Relaxed structures from a DFT study of atomic H adsorbed on AlN(10-10), with one OH on each top Al and one H on each top N

They can include metastable forms and reference structures, such as a clean host or a free molecule. Learned potentials proposed many of the starting structures, and made any amorphous part.

A slab (Al48H25N48O12, net moment 1 μB), relaxed in r2SCAN+rVV10 with the first 66 atoms held:
133
Lattice="10.556 0 0 -4.6852 8.7729 0 0 0 30" pbc="T T F"
H 3.759 1.331 5
H 6.495 2.793 5.001
H -1.322 4.256 5
H 1.415 5.717 5.001
H 4.154 7.18 5
H -3.665 8.642 5.001
O 1.744 0.235 5.521
O 4.482 1.697 5.521
O 7.219 3.159 5.521
O -0.599 4.622 5.521
O 2.139 6.083 5.521
O 4.877 7.546 5.521
H 8.129 1.276 6.295
H 0.311 2.738 6.295
H 3.049 4.2 6.295
H 5.787 5.662 6.295
H -2.032 7.125 6.295
H 0.706 8.587 6.295
Al 1.382 0.71 7.15
N 8.305 0.917 7.241
Al 4.12 2.172 7.15
N 0.487 2.38 7.241
Al 6.857 3.634 7.15
N 3.225 3.842 7.241
Al -0.961 5.096 7.15
N 5.963 5.304 7.241
Al 1.777 6.558 7.15
N -1.856 6.766 7.241
Al 4.515 8.021 7.15
N 0.882 8.228 7.241
Al 6.636 0.75 8.088
N 3.014 0.944 8.072
Al -1.182 2.212 8.088
N 5.751 2.406 8.072
Al 1.556 3.675 8.088
N 8.489 3.868 8.072
Al 4.293 5.137 8.088
N 0.671 5.33 8.072
Al -3.525 6.599 8.088
N 3.409 6.792 8.072
Al -0.787 8.061 8.088
N -4.409 8.254 8.072
N 6.924 0.212 9.869
Al 2.738 1.462 9.861
N -0.894 1.675 9.868
Al 5.475 2.924 9.861
N 1.844 3.137 9.868
Al -2.343 4.386 9.861
N 4.582 4.599 9.869
Al 0.395 5.848 9.861
N -3.237 6.061 9.869
Al 3.133 7.31 9.861
N -0.499 7.523 9.869
Al -4.685 8.772 9.861
Al 5.278 0.001 10.768
N 1.645 0.212 10.762
Al 8.015 1.463 10.768
N 4.383 1.675 10.762
Al 0.197 2.925 10.768
N 7.121 3.137 10.762
Al 2.935 4.387 10.768
N -0.697 4.599 10.762
Al 5.673 5.849 10.768
N 2.041 6.061 10.762
Al -2.145 7.311 10.768
N 4.778 7.523 10.762
Al 1.369 0.731 12.553
N 8.294 0.943 12.556
Al 4.104 2.192 12.553
N 0.476 2.406 12.558
Al 6.845 3.657 12.551
N 3.209 3.866 12.558
Al -0.973 5.118 12.553
N 5.95 5.33 12.555
Al 1.762 6.579 12.553
N -1.866 6.793 12.561
Al 4.502 8.042 12.55
N 0.866 8.253 12.562
Al 6.648 0.732 13.448
N 5.753 2.404 13.45
N 3.016 0.94 13.459
Al -1.169 2.194 13.456
Al 1.565 3.656 13.462
N -2.064 3.866 13.451
Al 4.303 5.118 13.453
N 0.671 5.333 13.46
Al -3.515 6.58 13.457
N 3.408 6.793 13.451
Al -0.778 8.038 13.468
N 6.146 8.255 13.452
Al -0.006 0.017 15.233
N 6.925 0.212 15.242
Al 2.719 1.484 15.238
N 9.661 1.672 15.246
Al 5.463 2.956 15.225
Al -2.351 4.415 15.23
N 4.577 4.602 15.236
Al 0.386 5.859 15.245
N -3.236 6.065 15.239
Al 3.129 7.325 15.23
N 1.836 3.137 15.252
N -0.493 7.523 15.284
Al 5.286 0.01 16.13
N 1.659 0.188 16.085
Al 8.028 1.458 16.136
N 4.397 1.659 16.08
N 7.136 3.116 16.072
N -0.685 4.572 16.086
N 2.059 6.038 16.087
N 4.795 7.496 16.079
Al 0.203 2.901 16.181
Al 2.95 4.357 16.168
Al 5.686 5.819 16.167
Al -2.152 7.285 16.201
H 1.465 0.533 17.034
H 4.189 2.003 17.027
H 6.929 3.464 17.017
H -0.892 4.91 17.035
H 4.619 7.809 17.038
H 1.907 6.316 17.061
O 8.114 0.857 17.788
O 0.319 2.294 17.799
O 3.129 3.792 17.79
O 5.845 5.226 17.786
O -2.069 6.611 17.798
O 1.19 8.461 17.851
H 6.772 0.154 18.085
H 3.835 4.17 18.328
H 6.574 5.608 18.292
H 8.758 1.229 18.402
H 0.989 2.661 18.386
H -1.657 7.121 18.513
H 0.522 8.514 18.598

A slab (Al48H25N48O12, net moment 1 μB), relaxed in r2SCAN+rVV10 with the first 66 atoms held:
133
Lattice="10.556 0 0 -4.6852 8.7729 0 0 0 30" pbc="T T F"
H 3.759 1.331 5
H 6.495 2.793 5.001
H -1.322 4.256 5
H 1.415 5.717 5.001
H 4.154 7.18 5
H -3.665 8.642 5.001
O 1.744 0.235 5.521
O 4.482 1.697 5.521
O 7.219 3.159 5.521
O -0.599 4.622 5.521
O 2.139 6.083 5.521
O 4.877 7.546 5.521
H 8.129 1.276 6.295
H 0.311 2.738 6.295
H 3.049 4.2 6.295
H 5.787 5.662 6.295
H -2.032 7.125 6.295
H 0.706 8.587 6.295
Al 1.382 0.71 7.15
N 8.305 0.917 7.241
Al 4.12 2.172 7.15
N 0.487 2.38 7.241
Al 6.857 3.634 7.15
N 3.225 3.842 7.241
Al -0.961 5.096 7.15
N 5.963 5.304 7.241
Al 1.777 6.558 7.15
N -1.856 6.766 7.241
Al 4.515 8.021 7.15
N 0.882 8.228 7.241
Al 6.636 0.75 8.088
N 3.014 0.944 8.072
Al -1.182 2.212 8.088
N 5.751 2.406 8.072
Al 1.556 3.675 8.088
N 8.489 3.868 8.072
Al 4.293 5.137 8.088
N 0.671 5.33 8.072
Al -3.525 6.599 8.088
N 3.409 6.792 8.072
Al -0.787 8.061 8.088
N -4.409 8.254 8.072
N 6.924 0.212 9.869
Al 2.738 1.462 9.861
N -0.894 1.675 9.868
Al 5.475 2.924 9.861
N 1.844 3.137 9.868
Al -2.343 4.386 9.861
N 4.582 4.599 9.869
Al 0.395 5.848 9.861
N -3.237 6.061 9.869
Al 3.133 7.31 9.861
N -0.499 7.523 9.869
Al -4.685 8.772 9.861
Al 5.278 0.001 10.768
N 1.645 0.212 10.762
Al 8.015 1.463 10.768
N 4.383 1.675 10.762
Al 0.197 2.925 10.768
N 7.121 3.137 10.762
Al 2.935 4.387 10.768
N -0.697 4.599 10.762
Al 5.673 5.849 10.768
N 2.041 6.061 10.762
Al -2.145 7.311 10.768
N 4.778 7.523 10.762
Al 1.367 0.73 12.553
N 8.295 0.944 12.558
Al 4.107 2.195 12.551
N 0.472 2.404 12.557
Al 6.845 3.656 12.553
N 3.212 3.868 12.555
Al -0.976 5.117 12.553
N 5.952 5.331 12.561
Al 1.765 6.58 12.55
N -1.871 6.791 12.562
Al 4.502 8.041 12.553
N 0.871 8.254 12.556
N 3.016 0.942 13.45
Al -0.775 8.043 13.447
Al 6.649 0.732 13.455
Al 9.383 2.193 13.462
N 5.754 2.405 13.451
Al 1.566 3.656 13.452
N -2.067 3.871 13.46
Al 4.303 5.118 13.457
N 0.671 5.331 13.451
Al 7.04 6.576 13.469
N 3.408 6.793 13.452
N -4.407 8.25 13.459
Al 10.538 0.021 15.238
N 6.923 0.21 15.246
Al 2.726 1.494 15.225
Al 5.467 2.953 15.23
N 1.84 3.14 15.235
Al 8.204 4.397 15.245
N 4.582 4.603 15.239
Al 0.391 5.863 15.229
Al 3.127 7.328 15.233
N -0.498 7.523 15.242
N 9.655 1.674 15.251
N -3.231 6.06 15.284
N 1.66 0.195 16.08
N 4.398 1.654 16.072
N 7.134 3.11 16.087
N -0.679 4.576 16.086
N 2.057 6.035 16.079
Al -2.137 7.319 16.131
N 4.792 7.499 16.084
Al 0.605 8.769 16.136
Al 8.022 1.438 16.181
Al 0.213 2.895 16.167
Al 2.948 4.357 16.167
Al 5.665 5.823 16.201
H 1.452 0.54 17.028
H 4.191 2.001 17.017
H 6.927 3.448 17.036
H 1.88 6.35 17.038
H 4.597 7.844 17.033
H -0.831 4.855 17.059
O 8.139 0.829 17.798
O 0.396 2.33 17.789
O 3.108 3.763 17.786
O 5.744 5.151 17.8
O -1.542 6.99 17.849
O 0.689 8.168 17.788
H -0.649 7.463 18.085
H 1.104 2.707 18.324
H 3.838 4.147 18.29
H 8.809 1.194 18.386
H 1.333 8.543 18.402
H 6.154 5.66 18.517
H -2.211 7.031 18.596

A slab (Al48H25N48O12, net moment 1 μB), relaxed in r2SCAN+rVV10 with the first 66 atoms held:
133
Lattice="10.556 0 0 -4.6852 8.7729 0 0 0 30" pbc="T T F"
H 3.759 1.331 5
H 6.495 2.793 5.001
H -1.322 4.256 5
H 1.415 5.717 5.001
H 4.154 7.18 5
H -3.665 8.642 5.001
O 1.744 0.235 5.521
O 4.482 1.697 5.521
O 7.219 3.159 5.521
O -0.599 4.622 5.521
O 2.139 6.083 5.521
O 4.877 7.546 5.521
H 8.129 1.276 6.295
H 0.311 2.738 6.295
H 3.049 4.2 6.295
H 5.787 5.662 6.295
H -2.032 7.125 6.295
H 0.706 8.587 6.295
Al 1.382 0.71 7.15
N 8.305 0.917 7.241
Al 4.12 2.172 7.15
N 0.487 2.38 7.241
Al 6.857 3.634 7.15
N 3.225 3.842 7.241
Al -0.961 5.096 7.15
N 5.963 5.304 7.241
Al 1.777 6.558 7.15
N -1.856 6.766 7.241
Al 4.515 8.021 7.15
N 0.882 8.228 7.241
Al 6.636 0.75 8.088
N 3.014 0.944 8.072
Al -1.182 2.212 8.088
N 5.751 2.406 8.072
Al 1.556 3.675 8.088
N 8.489 3.868 8.072
Al 4.293 5.137 8.088
N 0.671 5.33 8.072
Al -3.525 6.599 8.088
N 3.409 6.792 8.072
Al -0.787 8.061 8.088
N -4.409 8.254 8.072
N 6.924 0.212 9.869
Al 2.738 1.462 9.861
N -0.894 1.675 9.868
Al 5.475 2.924 9.861
N 1.844 3.137 9.868
Al -2.343 4.386 9.861
N 4.582 4.599 9.869
Al 0.395 5.848 9.861
N -3.237 6.061 9.869
Al 3.133 7.31 9.861
N -0.499 7.523 9.869
Al -4.685 8.772 9.861
Al 5.278 0.001 10.768
N 1.645 0.212 10.762
Al 8.015 1.463 10.768
N 4.383 1.675 10.762
Al 0.197 2.925 10.768
N 7.121 3.137 10.762
Al 2.935 4.387 10.768
N -0.697 4.599 10.762
Al 5.673 5.849 10.768
N 2.041 6.061 10.762
Al -2.145 7.311 10.768
N 4.778 7.523 10.762
Al 1.367 0.73 12.552
N 8.295 0.945 12.561
Al 4.107 2.194 12.55
N 0.471 2.404 12.562
Al 6.845 3.655 12.553
N 3.214 3.868 12.557
Al -0.976 5.116 12.553
N 5.952 5.33 12.558
Al 1.765 6.581 12.551
N -1.871 6.791 12.558
Al 4.502 8.042 12.553
N 0.87 8.255 12.555
Al 1.568 3.656 13.448
Al 6.646 0.732 13.457
N 3.014 0.944 13.451
Al 9.383 2.189 13.468
N 5.751 2.406 13.452
N -2.064 3.864 13.46
Al 4.307 5.118 13.456
N 0.673 5.328 13.45
Al 7.041 6.58 13.462
N 3.411 6.791 13.452
Al -0.777 8.042 13.453
N -4.409 8.257 13.46
Al 10.547 0.01 15.245
N 6.925 0.216 15.239
Al 2.735 1.476 15.229
Al 5.47 2.941 15.234
N 1.845 3.136 15.242
Al 8.195 4.408 15.238
N 4.581 4.596 15.246
Al 0.384 5.879 15.225
Al 3.125 7.339 15.23
N -0.502 7.526 15.236
N -0.888 1.674 15.284
N 7.312 6.061 15.251
N 1.664 0.189 16.085
N 4.4 1.648 16.079
Al 0.206 2.932 16.13
N 7.135 3.112 16.085
Al 2.948 4.383 16.137
N -0.682 4.581 16.081
N 2.056 6.041 16.072
N 4.791 7.497 16.086
Al 8.008 1.436 16.2
Al 5.679 5.824 16.181
Al -2.13 7.281 16.168
Al 0.605 8.743 16.167
H 4.223 1.961 17.038
H 6.94 3.457 17.034
H -0.89 4.925 17.029
H 1.849 6.388 17.018
H 4.585 7.835 17.035
H 1.512 0.468 17.059
O 8.09 0.765 17.799
O 0.8 2.6 17.848
O 3.03 3.781 17.789
O 5.798 5.217 17.798
O -1.95 6.716 17.791
O 0.767 8.151 17.786
H 1.692 3.073 18.085
H -1.244 7.094 18.328
H 1.496 8.535 18.291
H 3.674 4.155 18.404
H 6.47 5.583 18.384
H 8.498 1.275 18.516
H 0.131 2.637 18.595

A slab (Al48H25N48O12, net moment 1 μB), relaxed in r2SCAN+rVV10 with the first 66 atoms held:
133
Lattice="10.556 0 0 -4.6852 8.7729 0 0 0 30" pbc="T T F"
H 3.759 1.331 5
H 6.495 2.793 5.001
H -1.322 4.256 5
H 1.415 5.717 5.001
H 4.154 7.18 5
H -3.665 8.642 5.001
O 1.744 0.235 5.521
O 4.482 1.697 5.521
O 7.219 3.159 5.521
O -0.599 4.622 5.521
O 2.139 6.083 5.521
O 4.877 7.546 5.521
H 8.129 1.276 6.295
H 0.311 2.738 6.295
H 3.049 4.2 6.295
H 5.787 5.662 6.295
H -2.032 7.125 6.295
H 0.706 8.587 6.295
Al 1.382 0.71 7.15
N 8.305 0.917 7.241
Al 4.12 2.172 7.15
N 0.487 2.38 7.241
Al 6.857 3.634 7.15
N 3.225 3.842 7.241
Al -0.961 5.096 7.15
N 5.963 5.304 7.241
Al 1.777 6.558 7.15
N -1.856 6.766 7.241
Al 4.515 8.021 7.15
N 0.882 8.228 7.241
Al 6.636 0.75 8.088
N 3.014 0.944 8.072
Al -1.182 2.212 8.088
N 5.751 2.406 8.072
Al 1.556 3.675 8.088
N 8.489 3.868 8.072
Al 4.293 5.137 8.088
N 0.671 5.33 8.072
Al -3.525 6.599 8.088
N 3.409 6.792 8.072
Al -0.787 8.061 8.088
N -4.409 8.254 8.072
N 6.924 0.212 9.869
Al 2.738 1.462 9.861
N -0.894 1.675 9.868
Al 5.475 2.924 9.861
N 1.844 3.137 9.868
Al -2.343 4.386 9.861
N 4.582 4.599 9.869
Al 0.395 5.848 9.861
N -3.237 6.061 9.869
Al 3.133 7.31 9.861
N -0.499 7.523 9.869
Al -4.685 8.772 9.861
Al 5.278 0.001 10.768
N 1.645 0.212 10.762
Al 8.015 1.463 10.768
N 4.383 1.675 10.762
Al 0.197 2.925 10.768
N 7.121 3.137 10.762
Al 2.935 4.387 10.768
N -0.697 4.599 10.762
Al 5.673 5.849 10.768
N 2.041 6.061 10.762
Al -2.145 7.311 10.768
N 4.778 7.523 10.762
Al 1.369 0.731 12.552
N 8.293 0.944 12.557
Al 4.106 2.194 12.552
N 0.475 2.406 12.557
Al 6.844 3.656 12.552
N 3.213 3.868 12.558
Al -0.974 5.118 12.552
N 5.95 5.33 12.558
Al 1.764 6.58 12.552
N -1.868 6.792 12.557
Al 4.502 8.043 12.552
N 0.87 8.255 12.557
Al 6.647 0.731 13.458
N 3.015 0.943 13.452
Al -1.171 2.193 13.458
N 5.752 2.405 13.452
Al 1.567 3.655 13.459
N -2.066 3.867 13.451
Al 4.305 5.117 13.458
N 0.672 5.329 13.451
Al -3.513 6.58 13.459
N 3.41 6.792 13.451
Al -0.776 8.042 13.458
N -4.408 8.254 13.452
Al -0.009 0.02 15.232
N 6.925 0.214 15.245
Al 2.728 1.482 15.232
N -0.893 1.675 15.246
Al 5.465 2.944 15.232
N 1.844 3.137 15.247
Al -2.353 4.406 15.231
N 4.582 4.599 15.246
Al 0.385 5.869 15.23
N -3.236 6.062 15.246
Al 3.124 7.332 15.229
N -0.498 7.524 15.245
N 1.662 0.186 16.079
N 4.399 1.649 16.079
N 7.136 3.112 16.078
N -0.682 4.574 16.076
N 2.057 6.038 16.074
N 4.794 7.498 16.078
Al 8.026 1.44 16.168
Al 0.207 2.902 16.169
Al 2.945 4.365 16.167
Al 5.683 5.826 16.168
Al -2.133 7.287 16.169
Al 0.603 8.75 16.167
H 1.461 0.531 17.025
H 4.201 1.993 17.026
H 6.937 3.458 17.024
H -0.879 4.921 17.023
H 1.855 6.382 17.021
H 4.593 7.844 17.024
O 8.218 0.873 17.796
O 0.399 2.33 17.796
O 3.136 3.803 17.799
O 5.875 5.263 17.797
O -1.933 6.72 17.796
O 0.795 8.185 17.797
H 8.924 1.272 18.317
H 1.1 2.731 18.321
H 3.841 4.204 18.32
H 6.583 5.658 18.318
H -1.222 7.114 18.314
H 1.502 8.58 18.319
H 0.854 5.182 18.746
